Relaxed surfaces of In7Te10 (R32)

Miller indices refer to the conventional cell with roughly a = 14.9 Å, c = 18.9 Å. A slab's termination, or an adsorbate's site, needn't be the most stable one. Unless it was free, the lattice is the bulk crystal's, which may come from another functional.

A (01-11) slab (70 In and 100 Te atoms), relaxed in r2SCAN+rVV10 with the first 67 atoms held:
170
Lattice="14.6463 0 0 -7.3232 22.5657 0 0 0 32.6222" pbc="T T F"
In 4.195 5.763 12.868
In -2.069 20.401 12.887
In -5.087 17.438 12.98
Te -2.969 12.775 13.148
In -0.167 12.68 13.18
Te 4.758 0.502 13.616
In -1.107 16.565 13.687
In 7.323 1.636 13.793
Te 2.895 18.255 13.912
Te 6.586 9.039 14.164
Te 3.707 12.057 14.205
Te 9.031 5.87 14.282
In 11.558 4.685 14.454
Te -1.152 6.596 14.465
Te 0 10.223 14.516
Te 8.18 13.271 14.459
Te 1.533 2.769 14.563
Te 7.323 17.881 14.609
In 11.558 0.853 14.671
Te 0.857 14.832 14.666
Te 6.171 21.507 14.66
Te 1.708 22.233 14.844
Te -3.616 16.047 14.92
Te -0.738 19.064 14.962
Te 10.218 9.849 15.213
In 7.323 3.902 15.333
In 6.216 11.538 15.438
Te 4.758 5.036 15.509
In 7.156 15.424 15.945
Te 4.354 15.329 15.977
In 2.237 10.665 16.145
In 5.254 7.703 16.238
Te -5.018 20.385 16.311
In -3.128 22.341 16.257
In -2.069 10.502 16.384
In -3.128 18.43 16.365
In 9.56 7.54 16.477
Te 11.677 2.876 16.645
In -0.167 2.781 16.677
Te -2.565 13.169 17.113
In -1.107 6.667 17.184
In 0 14.303 17.289
Te 2.895 8.356 17.409
Te 3.707 2.158 17.702
Te -0.738 21.706 17.661
Te 1.708 18.537 17.779
Te 0 0.324 18.013
Te 8.18 3.373 17.956
In 4.235 17.352 17.951
Te 6.171 19.263 17.962
Te 7.323 7.982 18.106
Te 8.856 15.436 18.06
Te 0.857 4.934 18.163
Te 6.171 11.609 18.157
In 4.235 13.52 18.168
Te 1.708 12.335 18.341
Te 11.03 6.148 18.417
Te -0.738 9.166 18.458
Te 2.895 22.516 18.71
In 0 16.569 18.83
In 6.216 1.64 18.935
Te -2.565 17.703 19.006
In 7.156 5.525 19.442
Te 4.354 5.43 19.474
In 2.237 0.767 19.642
In -2.069 20.37 19.735
In -3.128 12.442 19.754
Te -0.952 6.107 6.72
Te 11.031 9.499 6.767
Te 1.601 2.665 6.904
Te 7.076 8.292 7.08
Te 1.001 10.237 7.142
Te 7.897 1.343 7.241
Te 6.209 3.551 7.528
Te 3.833 6.209 7.548
In -1.216 8.719 7.797
Te 11.809 2.031 7.981
In 1.349 5.283 8.13
In 9.438 8.057 8.443
In 3.824 2.321 8.534
In 12.112 4.717 8.617
Te 2.299 17.453 8.631
Te -2.733 12.657 8.835
In -0.295 2.07 8.903
In 3.443 14.652 8.93
In 5.394 7.822 9.175
In -0.066 11.445 9.339
Te -3.103 22.32 9.322
In 6.929 0.14 9.588
In 3.945 19.145 9.736
Te 9.933 5.717 9.86
Te 4.594 10.398 10.063
In 6.361 3.968 10.36
Te -0.175 4.76 10.487
Te 6.582 18.853 10.611
Te 3.659 21.841 10.563
Te -1.089 9.064 10.708
In 7.186 11.331 10.698
Te 9.149 15.726 10.734
Te 0.848 0.466 10.89
In -2.887 14.554 10.893
Te -0.036 20.192 10.88
In -3.22 10.862 10.977
Te 1.502 12.932 11.001
Te -1.073 16.595 10.971
Te 9.087 9.369 11.105
Te 8.256 2.107 11.186
Te 3.746 3.37 11.321
Te 6.583 6.536 11.426
Te -4.461 19.759 11.716
In 7.333 13.883 11.795
Te 4.761 14.916 11.792
In 6.14 21.357 11.903
Te 11.692 2.671 12.427
In -0.146 2.617 12.463
In 2.157 20.563 12.612
Te 2.237 7.673 12.737
In 5.263 17.454 12.741
In 4.127 9.649 12.758
Te 9.577 10.514 19.735
In 12.587 0.753 19.897
In 11.472 8.536 19.916
In 2.23 20.193 19.994
In 7.171 15.454 20.182
Te 4.32 15.558 20.168
In 6.192 19.333 20.729
Te 12.116 3.305 20.834
In 0.069 4.28 20.84
Te -4.487 20.958 20.865
Te -0.842 11.616 21.271
Te -3.666 14.727 21.434
Te 1.81 8.913 21.467
In 4.144 7.396 21.646
Te 0.769 16.03 21.601
Te 6.251 1.645 21.651
In 4.409 3.666 21.734
Te 8.768 5.337 21.679
Te -0.014 20.675 21.69
In 0.037 6.851 21.839
Te 8.132 17.612 21.825
Te 1.838 2.408 21.905
Te 6.291 9.136 22.039
Te 3.67 18.87 22.042
Te 6.593 21.869 21.997
Te 6.939 13.394 22.094
In -0.777 18.131 22.422
Te 12.092 7.644 22.514
In -1.069 14.062 22.565
Te 2.553 12.582 22.88
In 3.974 21.562 22.891
In 9.489 13.124 23.325
In 7.163 6.731 23.415
In -2.164 10.336 23.527
In 10.69 3.54 23.656
In 6.985 15.863 23.731
Te 4.446 5.551 23.781
Te -3.025 18.56 23.826
Te 9.561 0.684 23.85
In 1.957 10.175 24.174
Te 9.843 10.619 24.236
In 4.534 13.425 24.519
In -3.195 15.997 24.724
Te 4.534 16.187 24.841
In 5.981 9.532 24.977
Te -1.218 14.205 25.282
Te 9.017 14.978 25.528
Te -0.403 10.16 25.574
Te 7.924 7.695 25.833
Te 3.517 8.652 25.793
Te 6.466 12.113 25.891

A (01-12) slab (42 In and 60 Te atoms), relaxed in r2SCAN+rVV10 with the first 44 atoms held:
102
Lattice="10.498 0 0 0 14.6463 0 0 0 36.8662" pbc="T T F"
Te 3.758 10.218 13.888
In 6.123 5.254 14.139
Te 0.28 8.18 14.317
In 6.356 9.56 14.311
In 2.24 6.216 14.663
In 7.415 13.539 14.687
Te 9.375 0.857 15.032
In 3.299 2.237 15.039
In 3.532 12.577 15.21
Te 5.897 2.895 15.462
Te 8.314 11.03 15.677
Te 6.482 7.323 15.994
Te 9.343 4.354 16.434
In 9.243 7.156 16.435
Te 5.483 13.909 16.721
Te 1.26 12.081 16.786
In 0.25 0 17.33
Te 3.079 6.171 17.25
Te 2.456 1.708 17.665
In 6.549 11.518 17.833
In 1.281 4.235 17.897
Te 9.936 8.856 18.433
Te 4.687 9.628 18.433
In 8.093 4.235 18.969
In 2.825 11.518 19.034
Te 6.918 1.708 19.201
In 9.124 0 19.537
Te 6.295 6.171 19.616
Te 8.114 12.081 20.081
Te 3.891 13.909 20.146
Te 0.03 4.354 20.432
In 0.131 7.156 20.431
Te 2.892 7.323 20.872
Te 1.059 11.03 21.19
Te 3.477 2.895 21.405
In 5.842 12.577 21.656
Te 10.497 0.857 21.834
In 6.075 2.237 21.828
In 7.134 6.216 22.203
In 1.959 13.539 22.18
Te 9.094 8.18 22.549
In 3.018 9.56 22.555
In 3.251 5.254 22.727
Te 5.616 10.218 22.978
Te 6.17 10.327 6.727
Te 9.73 7.699 7.066
Te 6.956 0.847 7.746
In 4.289 3.375 7.718
In 7.161 8 7.831
Te 8.308 3.222 7.861
In 4.16 10.801 8.43
Te 9.326 11.797 8.829
Te 5.297 6.395 8.967
Te 1.531 4.64 9.122
Te 3.342 13.283 9.196
In 0.473 7.193 9.491
In 8.468 14.405 9.788
In 6.886 4.306 10.016
Te 2.58 9.146 10.03
In 1.313 11.688 10.175
Te 10.469 1.412 10.626
Te 4.938 2.397 10.724
In 3.032 4.288 11.403
In 8.41 11.322 11.446
Te 7.161 8.874 11.654
In 9.545 7.266 11.901
Te 6.615 13.41 11.979
Te 8.338 4.735 12.415
Te 4.149 6.613 12.629
In 0.422 14.541 12.849
Te 0.329 11.708 12.862
Te 3.201 14.64 13.324
Te 1.341 3.704 13.654
Te 8.033 3.704 23.212
Te 6.173 14.64 23.542
Te 9.045 11.708 24.004
In 8.952 14.541 24.017
Te 5.225 6.613 24.237
Te 1.035 4.735 24.451
Te 2.759 13.41 24.887
In 10.327 7.266 24.965
Te 2.213 8.874 25.212
In 0.964 11.322 25.42
In 6.342 4.288 25.463
Te 4.436 2.397 26.142
Te 9.403 1.412 26.24
In 8.061 11.688 26.691
Te 6.793 9.146 26.836
In 2.488 4.306 26.85
In 0.906 14.405 27.078
In 8.901 7.193 27.376
Te 7.843 4.64 27.744
Te 6.032 13.283 27.671
Te 4.077 6.395 27.899
Te 0.048 11.797 28.038
In 5.213 10.801 28.436
Te 1.066 3.222 29.005
In 2.213 8 29.036
Te 2.418 0.847 29.12
In 5.085 3.375 29.149
Te 10.142 7.699 29.8
Te 3.204 10.327 30.139
